Relaxed structures from a DFT study of interstitial H near the interface of amorphous Al2O3 on amorphous SiO2

They can include metastable forms and reference structures, such as a clean host or a free molecule. Learned potentials proposed many of the starting structures, and made any amorphous part.

A periodic cell (Al104HO296Si70, net moment 1 μB), relaxed in HSE06:
471
Lattice="11 11 0 -11 11 0 0 0 24.3453" pbc="T T T"
Al 2.149 8.869 0.003
Al 2.374 19.442 0.037
Al 2.519 2.868 0.119
Al -5.594 12.003 0.119
Al 5.335 12.051 0.074
Al 2.471 13.929 0.113
O 3.946 8.867 0.16
O 2.879 17.373 0.206
O 1.027 1.942 0.323
O 3.027 6.101 0.34
Si -3.887 7.402 0.253
Si 7.067 7.457 0.274
O -6.826 8.743 0.343
O 0.982 13.029 0.317
Si -2.127 5.137 0.416
O 4.064 13.223 0.427
Si -2.151 16.21 0.425
O -6.869 13.159 0.483
O -8.643 10.322 0.59
Al -5.028 15.838 0.588
Al 5.971 15.811 0.588
O 2.242 10.538 0.701
Al -10.162 11.222 0.762
Al -0.501 13.879 0.844
Al -0.482 2.803 0.854
Al 0.608 11.363 0.868
O -3.379 4.346 1.142
O -4.948 6.537 1.183
O 6.025 6.566 1.207
Al -1.153 7.736 1.21
O -2.911 8.293 1.24
O -1.372 12.438 1.23
O 9.459 12.519 1.21
O -3.379 15.382 1.155
Al -1.151 18.787 1.219
O 8.075 8.331 1.257
O -1.468 6.025 1.636
O 1.851 8.115 1.61
Al -7.184 10.051 1.591
Al 3.759 10.09 1.646
O -5.847 11.194 1.726
O 5.077 11.327 1.712
O -1.49 17.076 1.657
O 1.864 19.034 1.69
O 2.619 3.556 1.773
O 2.618 14.666 1.765
Al 2.387 6.432 1.907
Al 2.381 17.357 1.932
Al 4.157 13.914 2.143
O -5.592 15.142 2.091
O 5.415 15.09 2.072
Al -6.815 13.922 2.165
O -0.08 3.535 2.409
O -0.115 14.568 2.409
H 5.04 8.937 2.504
O -10.381 10.884 2.52
O -0.489 8.49 2.587
O 0.465 10.88 2.588
Al -2.449 12.234 2.569
Al 8.492 12.266 2.58
O -0.482 19.538 2.6
Al -3.577 9.077 2.827
O -3.483 10.822 2.761
O 7.46 10.833 2.774
O 1.202 5.554 2.871
Al 5.419 6.638 2.948
Al -5.572 6.774 2.921
Al 7.502 9.099 2.854
Al 1.206 9.242 2.883
O 1.167 16.552 2.889
Al 1.26 20.216 2.878
Al -3.884 4.111 2.998
Al -0.673 5.143 2.975
O -5.181 8.45 2.961
O -3.891 13.258 3.028
Al -3.865 15.094 3.003
Al -0.694 16.176 2.984
O 5.942 8.316 3.131
O 7.076 13.272 3.105
Al 1.534 3.698 3.172
O 3.664 6.502 3.219
O -7.926 9.897 3.172
O 2.919 10.028 3.229
Al -5.054 11.854 3.243
Al 1.506 14.706 3.176
O 3.675 17.452 3.189
Al 5.888 11.894 3.252
O -6.564 12.989 3.632
O 4.384 13.026 3.648
O -2.251 4.39 3.675
O -2.247 15.407 3.688
Al 0.312 0.897 3.934
O 1.642 2.02 3.939
O -4.654 5.6 3.924
O 1.631 13.024 3.898
Al 0.291 11.916 3.994
O 9.581 12.347 3.983
O -1.439 12.374 4.016
O -4.643 16.537 3.973
O -2.603 8.383 4.088
O -2.559 19.401 4.115
O -0.81 6.245 4.323
Al -0.808 7.974 4.33
O -0.814 17.265 4.34
O 2.766 4.094 4.421
O 2.706 15.108 4.449
Al -0.774 18.993 4.35
O 0.952 8.557 4.515
O 0.993 19.559 4.513
Al -7.126 10.303 4.679
Al 3.8 10.358 4.701
O -5.435 10.834 4.668
O 5.51 10.844 4.661
Al 3.025 5.775 4.791
Al 3.035 16.777 4.791
Al -7.845 13.355 4.984
Al 3.122 13.383 4.998
Al -1.861 5.175 5.337
Al -1.872 16.19 5.348
Al -1.61 2.376 5.416
O -0.165 3.342 5.41
O -10.753 10.9 5.456
O 0.232 10.914 5.503
Al -1.623 13.363 5.468
O -0.144 14.273 5.459
O -7.428 8.818 5.612
O 3.547 8.845 5.606
O -7.998 11.543 5.601
O 2.967 11.592 5.649
O 4.403 5.725 5.832
Al -4.776 5.938 5.756
Al -3.106 8.207 5.797
Al 7.902 8.216 5.819
O 4.409 16.723 5.826
Al -4.779 16.94 5.79
O -3 6.379 5.981
Al 1.864 8.352 5.964
O -2.999 17.393 6.004
Al 1.887 19.348 5.973
O -2.644 3.649 6.055
O 1.995 6.612 6.127
O -3.023 10.033 6.105
O 7.972 10.044 6.098
O -2.646 14.661 6.067
O 1.999 17.609 6.13
O -4.886 7.728 6.169
O 6.111 7.732 6.181
O -1.17 8.33 6.19
Al -4.486 11.033 6.218
Al 6.495 11.034 6.203
O -1.15 19.343 6.198
Al 9.693 10.436 6.439
Al -1.314 10.422 6.468
Al -9.402 11.163 6.581
Al 1.579 11.171 6.628
O -4.432 12.676 6.579
O 6.56 12.67 6.581
O -0.712 5.484 6.733
O 9.494 12.238 6.74
O -7.479 13.976 6.682
O 3.509 13.998 6.694
O -0.709 16.474 6.731
O -1.543 12.223 6.788
Al -6.26 8.534 6.888
Al 4.724 8.545 6.872
Al -0.032 3.931 7.026
O -4.913 15.6 7.038
O 6.091 15.597 7.019
Al 7.096 14.169 7.149
Al -0.031 14.922 7.051
Al -3.906 14.172 7.163
Al 4.327 4.558 7.274
O -9.303 9.527 7.349
O -5.392 10.006 7.259
O 5.597 10.01 7.251
Al 4.335 15.565 7.274
O 1.688 9.522 7.359
Al -1.188 6.915 7.618
Al -1.183 17.908 7.622
O 1.265 1.465 7.696
O 1.54 4.241 7.674
O 1.251 12.475 7.734
O 1.532 15.246 7.703
Al 1.832 5.953 7.842
Al 1.837 16.954 7.844
Al 2.509 2.818 8.243
O -0.875 10.473 8.204
O 10.113 10.485 8.179
Al -0.494 1.316 8.328
O 3.533 5.875 8.336
Al 2.509 13.828 8.261
O 3.538 16.881 8.335
O -0.88 3.11 8.373
Al -0.507 12.314 8.357
O -0.89 14.111 8.394
O 0.457 6.966 8.462
O -2.242 8.121 8.524
O -7 8.757 8.515
O 3.997 8.754 8.508
O 0.46 17.963 8.465
O -2.249 19.12 8.508
O -2.299 5.7 8.746
O -2.294 16.701 8.751
Al -8.564 9.39 9.012
Al 2.434 9.386 9.016
Al -5.29 9.612 9
Al 5.703 9.606 8.992
O -3.655 14.299 8.961
O 7.349 14.298 8.95
O -6.756 14.619 8.976
O 4.249 14.628 8.983
Al -2.069 9.708 9.242
Al 8.926 9.713 9.218
Al -2.031 4.052 9.333
O -3.68 10.39 9.332
O 7.313 10.386 9.32
Al -3.262 7.001 9.41
Al -2.039 15.054 9.351
Al -3.261 18.004 9.41
O -4.782 7.921 9.621
O 6.216 7.918 9.623
O -5.945 11.118 9.719
O 5.05 11.109 9.718
Al -5.182 14.65 9.842
Al 5.828 14.653 9.84
O 1.924 2.728 9.932
O -8.574 10.863 9.963
O 2.423 10.86 9.97
O 1.933 13.728 9.952
Al 3.71 5.335 10.125
Al 3.718 16.336 10.125
O -0.17 1.032 10.166
O 1.752 5.452 10.166
Al 0.678 6.878 10.24
O -0.173 12.032 10.189
O 1.761 16.454 10.178
Al 0.684 17.877 10.244
O 1.897 8.208 10.298
O 1.899 19.211 10.298
O -5.391 16.29 10.394
O 5.618 16.295 10.392
Al -4.337 11.643 10.523
Al 6.661 11.637 10.515
O -1.486 9.872 10.85
O 9.52 9.868 10.823
Al -9.425 12.24 10.806
Al 1.576 12.238 10.819
O -1.24 4.158 10.881
O -2.714 12.224 10.923
O 8.287 12.217 10.909
O -1.254 15.159 10.899
O -3.222 6.749 11.139
O 4.001 6.866 11.114
Al -6.98 10.83 11.106
Al 4.019 10.826 11.11
O -5.085 13.411 11.115
O 5.915 13.406 11.107
O -3.222 17.743 11.138
O 4.006 17.869 11.114
Al -5.142 6.971 11.219
Al 5.855 6.967 11.218
O -0.683 7.254 11.18
Si -1.357 11.417 11.213
Si 9.647 11.413 11.191
O -0.682 18.251 11.179
Al 1.518 3.955 11.268
Al 1.533 14.956 11.283
Si 2.931 7.978 11.612
Si 2.934 18.98 11.611
O 3.318 4.151 11.681
O 3.332 15.153 11.687
O -7.314 9.321 11.865
O 3.685 9.317 11.868
O -5.201 10.921 11.945
O 5.8 10.919 11.943
Si -1.946 7.073 12.144
O -7.922 11.979 12.061
O 3.078 11.973 12.07
Si -1.946 18.073 12.143
O 0.936 2.364 12.181
O -3.414 3.977 12.24
O 0.939 13.363 12.197
O -3.421 14.985 12.271
Si -1.833 4.287 12.38
Si -1.839 15.291 12.399
O 0.901 4.951 12.591
Si -4.576 13.961 12.614
Si 6.434 13.955 12.603
O 0.915 15.95 12.604
O -0.826 11.628 12.722
O 10.18 11.621 12.7
O 1.994 7.369 12.755
O -4.986 7.764 12.782
O 6.013 7.76 12.781
O 2.001 18.37 12.759
O -1.744 5.748 13.039
O -1.74 16.755 13.049
O -2.421 8.243 13.147
O -2.422 19.248 13.139
Si -0.22 2.005 13.3
Si 3.693 4.022 13.278
Si -0.219 13.011 13.316
O -5.705 14.861 13.34
O 5.313 14.859 13.339
Si 3.711 15.024 13.282
O -1.27 3.194 13.394
O -1.266 14.202 13.412
Si -4.918 11.241 13.505
Si 6.087 11.239 13.502
O -4.158 12.687 13.521
O 6.853 12.682 13.511
Si 1.637 5.981 13.553
Si 1.655 16.981 13.561
Si -7.768 12.101 13.694
Si 3.238 12.103 13.702
Si -3.919 8.409 13.792
Si 7.08 8.405 13.79
O 3.06 5.306 14.039
O -7.898 13.684 13.997
O 3.116 13.688 14
O 3.083 16.311 14.041
O -4.113 10.011 14.116
O 6.887 10.007 14.116
O -6.359 11.495 14.187
O 4.649 11.498 14.188
O -8.879 11.199 14.424
O 2.128 11.207 14.441
O 0.676 6.423 14.748
O 0.154 1.74 14.838
O 0.702 17.41 14.767
O 0.155 12.741 14.854
O 7.032 7.712 15.248
O -3.973 7.72 15.252
Si -9.943 11.626 15.568
Si 1.063 11.632 15.585
O 0.249 10.378 16.141
O 0.233 21.373 16.112
Si -0.018 6.523 16.181
Si 0.008 17.512 16.199
O -1.207 5.443 16.401
O -0.643 7.996 16.428
O -1.178 16.431 16.432
O -0.623 18.984 16.432
Si -4.134 7.83 16.846
Si 6.864 7.816 16.842
O -9.155 12.293 16.784
O 1.847 12.313 16.794
O 5.409 7.236 17.241
Si -0.3 20.343 17.233
O 1.134 6.256 17.265
O -5.596 7.274 17.251
Si -0.296 9.339 17.251
O -3.899 9.403 17.298
O 7.083 9.393 17.294
O 1.161 17.257 17.286
O -3.201 6.714 17.549
O -3.184 17.716 17.547
O -2.836 12.174 17.584
O 8.159 12.167 17.556
O 1.648 3.707 17.67
Si -2.157 5.505 17.719
O 1.704 14.72 17.711
Si -2.142 16.509 17.739
O -2.799 3.998 17.897
O -7.806 8.274 17.9
O 3.215 8.255 17.91
O -2.786 15.003 17.924
O -1.543 9.969 18.04
O 9.444 9.961 18.011
Si 7.965 10.571 18.039
Si 1.857 2.183 18.106
Si -3.026 10.577 18.059
Si 1.882 13.186 18.126
Si 1.847 5.203 18.233
O 3.413 5.617 18.219
Si 4.218 7.033 18.279
Si -6.779 7.083 18.295
Si 1.875 16.219 18.269
O 3.436 16.655 18.286
O 0.741 8.986 18.421
O 0.736 20.03 18.416
Si 8.02 13.506 18.534
Si -2.965 13.512 18.562
O -7.709 13.009 18.837
O 3.315 12.969 18.842
O -1.245 6.033 18.956
Si 2.232 8.947 18.979
Si -8.773 8.993 18.963
O -1.242 17.039 18.985
O 0.753 1.617 19.173
O -8.288 10.492 19.189
O 2.683 10.455 19.232
O 0.773 12.631 19.194
O -4.443 13.292 19.219
O 6.535 13.277 19.171
O -3.708 10.764 19.529
O 7.306 10.764 19.517
O 1.119 5.226 19.689
O 1.13 16.244 19.716
O -1.934 2.426 19.794
O 4.707 7.14 19.832
O -6.288 7.263 19.846
O -1.909 13.422 19.813
Si 3.359 11.741 19.898
Si -7.652 11.78 19.89
Si -4.639 11.957 20.134
Si 6.359 11.95 20.106
O -6.147 11.441 20.224
O 4.866 11.392 20.2
Si -0.329 5.716 20.251
O 2.354 8.063 20.33
Si -0.319 16.728 20.277
O 2.341 19.14 20.337
Si 0.806 1.359 20.789
Si 0.832 12.345 20.804
O -1.279 4.687 21.046
Si -7.337 7.54 21.056
Si 3.691 7.489 21.055
O -1.246 15.678 21.072
Si -1.396 3.113 21.172
O -8.613 12.166 21.158
O 2.415 12.164 21.171
Si -1.374 14.106 21.192
O -0.043 0.114 21.343
O 0.001 11.08 21.342
O -0.023 6.819 21.358
O -0.021 17.831 21.383
O 0.115 2.624 21.499
O 0.126 13.592 21.535
O -4.32 12.319 21.645
O 6.669 12.361 21.603
O 4.386 8.683 21.893
O 3.365 17.227 21.928
O 3.396 6.242 22.018
O -6.696 8.651 22.039
O -1.119 8.945 22.12
O -1.098 19.961 22.128
O -2.371 2.785 22.409
O -2.364 13.783 22.421
Si -0.017 7.845 22.582
Si -0.881 10.465 22.564
Si 10.082 10.492 22.57
Si -0.004 18.862 22.608
O -2.295 11.196 22.772
O 8.645 11.189 22.758
Si -3.243 12.488 22.81
Si 7.723 12.505 22.795
O 1.472 8.405 22.869
O 1.498 19.361 22.925
O 2.579 3.996 23.199
Si 3.495 5.311 23.341
Si -5.944 9.16 23.339
Si 4.965 9.219 23.269
O 5.116 10.788 23.297
O 2.456 15.119 23.25
Si 3.416 16.395 23.308
O -5.837 10.727 23.361
O -4.548 8.351 23.515
O -5.944 15.863 23.527
O 6.353 8.423 23.6
O 4.942 15.932 23.6
O -3.015 6.218 23.882
O -3.054 17.281 23.9
O -0.509 7.334 24.035
O -0.152 10.418 24
O -0.532 18.342 24.048
O -0.208 21.465 24.006
O 6.875 12.765 24.138
O -1.025 4.151 24.232
O -4.047 12.705 24.189
O -1.068 15.208 24.229
